Relaxed structures: Ca2CdI6

One point defect at a time was put into Ca2CdI6: Ca vacancy; I vacancy; Ca interstitial. The perfect cell has 27 atoms. Its lattice was held, and the atoms relaxed.

Ca2CdI6 (P-31m), relaxed in r2SCAN+D3(BJ):
{"group": "P-31m", "cell": {"a": 7.62, "c": 7.012}, "sites": [["Ca", "2c", "1/3", "2/3", 0], ["Cd", "1a", 0, 0, 0], ["I", "6k", 0, 0.3228, 0.2507]]}

A neutral Ca vacancy in Ca2CdI6 (P-31m), 27-atom cell, spin-polarized, relaxed in r2SCAN+D3(BJ):
26
Lattice="7.6197 0 7.0121 -3.8099 6.5989 7.0121 -3.8099 -6.5989 7.0121" pbc="T T T"
I -2.27 0.162 4.89
I 1.392 -2.079 5.08
I 1.427 2.194 5.32
I -2.623 4.354 5.28
I 5.187 0.139 5.4
Cd 0.095 -0.003 6.887
Ca -0.026 4.395 6.998
Ca 3.85 2.281 7.302
I -1.626 -2.033 8.088
I -1.224 2.081 8.708
I 2.388 -0.086 8.809
I 6.335 1.923 9.153
I -6.341 1.924 11.875
I -2.392 -0.086 12.218
I 1.219 2.081 12.318
I 1.621 -2.034 12.939
Ca -3.854 2.28 13.725
Ca 3.807 2.011 14.019
Ca 0.021 4.395 14.028
Cd 3.807 6.506 14.02
Cd -0.1 -0.003 14.14
I -5.192 0.139 15.627
I -1.431 2.195 15.706
I 2.618 4.354 15.746
I -1.398 -2.079 15.947
I 2.266 0.162 16.136

A neutral Ca vacancy in Ca2CdI6 (P-31m), 27-atom cell, spin-polarized, relaxed in rVV10:
26
Lattice="7.6538 0 6.9101 -3.8269 6.6284 6.9101 -3.8269 -6.6284 6.9101" pbc="T T T"
I -2.347 0.108 4.867
I 1.352 -2.133 4.995
I 5.157 0.089 5.21
I 1.415 2.224 5.155
I -2.615 4.39 5.157
Cd 0.068 0.001 6.802
Ca -0.015 4.411 6.899
Ca 3.871 2.264 7.11
I -1.675 -2.081 8.102
I 2.417 -0.071 8.728
I -1.236 2.113 8.652
I 6.398 2.012 8.945
I -6.402 2.011 11.775
I -2.422 -0.071 11.993
I 1.231 2.113 12.069
I 1.67 -2.081 12.619
Ca -3.876 2.264 13.611
Ca 3.824 2.061 13.815
Ca 0.01 4.411 13.822
Cd 3.824 6.62 13.816
Cd -0.073 0.001 13.918
I -5.161 0.089 15.51
I -1.42 2.223 15.566
I 2.61 4.39 15.564
I -1.357 -2.133 15.726
I 2.342 0.108 15.854

A neutral I vacancy in Ca2CdI6 (P-31m), 27-atom cell, relaxed in r2SCAN+D3(BJ):
26
Lattice="7.6197 0 7.0121 -3.8099 6.5989 7.0121 -3.8099 -6.5989 7.0121" pbc="T T T"
I -2.566 -4.337 5.148
I -2.566 4.337 5.148
I 1.341 -2.05 5.192
I 1.341 2.05 5.192
I -2.446 0 5.283
I 5.251 0 5.38
Ca -0.024 -4.242 6.818
Ca -0.024 4.242 6.818
Cd 0.012 0 6.99
Ca 3.869 -2.178 7.088
Ca 3.869 2.178 7.088
I -1.232 -2.152 8.751
I 2.417 0 8.802
I -1.232 2.152 8.751
I 1.17 -2.119 12.293
I -2.578 0 12.279
I 1.17 2.119 12.293
Ca 3.772 -2.206 14.024
Ca 3.772 2.206 14.024
Cd -0.036 0 14.057
Cd -7.361 0 14.193
I -1.379 -2.115 15.741
I -1.379 2.115 15.741
I 2.415 0 15.785
I 2.59 -4.385 15.883
I 2.59 4.385 15.883

A neutral I vacancy in Ca2CdI6 (P-31m), 27-atom cell, relaxed in rVV10:
26
Lattice="7.6538 0 6.9101 -3.8269 6.6284 6.9101 -3.8269 -6.6284 6.9101" pbc="T T T"
I 1.38 -2.082 4.999
I 1.38 2.082 4.999
I -2.557 -4.436 5.133
I -2.503 0 5.143
I 5.064 0 5.076
I -2.557 4.436 5.133
Ca 0.073 -4.192 6.738
Ca 0.073 4.192 6.738
Cd 7.507 0 6.844
Ca -3.842 -2.193 6.943
Cd 0.018 0 6.926
Ca -3.842 2.193 6.943
Ca 3.861 -2.207 6.964
Ca 3.861 2.207 6.964
I -1.25 -2.216 8.73
I 2.519 0 8.74
I -1.25 2.216 8.73
I 1.251 -2.183 12.05
I -2.624 0 12.099
I 1.251 2.183 12.05
Cd 0.014 0 13.854
I -1.356 -2.185 15.616
I -1.356 2.185 15.616
I 2.596 -4.443 15.681
I 2.506 0 15.671
I 2.596 4.443 15.681

A neutral Ca interstitial in Ca2CdI6 (P-31m), 27-atom cell, spin-polarized, relaxed in r2SCAN+D3(BJ):
{"group": "R32", "cell": {"a": 13.198, "c": 21.036}, "sites": [["Ca", "3a", 0, 0, 0], ["Ca", "3b", 0, 0, 0.5], ["Ca", "6c", 0, 0, 0.1862], ["Ca", "9e", 0, 0.3347, 0.5], ["Cd", "9e", 0, 0.6679, 0.5], ["I", "18f", 0.1017, 0.5504, 0.4099], ["I", "18f", 0.1069, 0.215, 0.0849], ["I", "18f", 0.1088, 0.5532, 0.0821]]}

A neutral Ca interstitial in Ca2CdI6 (P-31m), 27-atom cell, spin-polarized, relaxed in rVV10 (doubtful):
{"group": "R32", "cell": {"a": 13.257, "c": 20.73}, "sites": [["Ca", "3a", 0, 0, 0], ["Ca", "3b", 0, 0, 0.5], ["Ca", "6c", 0, 0, 0.311], ["Ca", "9d", 0, 0.3344, 0], ["Cd", "9d", 0, 0.6684, 0], ["I", "18f", 0.1009, 0.5489, 0.9064], ["I", "18f", 0.1051, 0.215, 0.5842], ["I", "18f", 0.1089, 0.223, 0.9122]]}
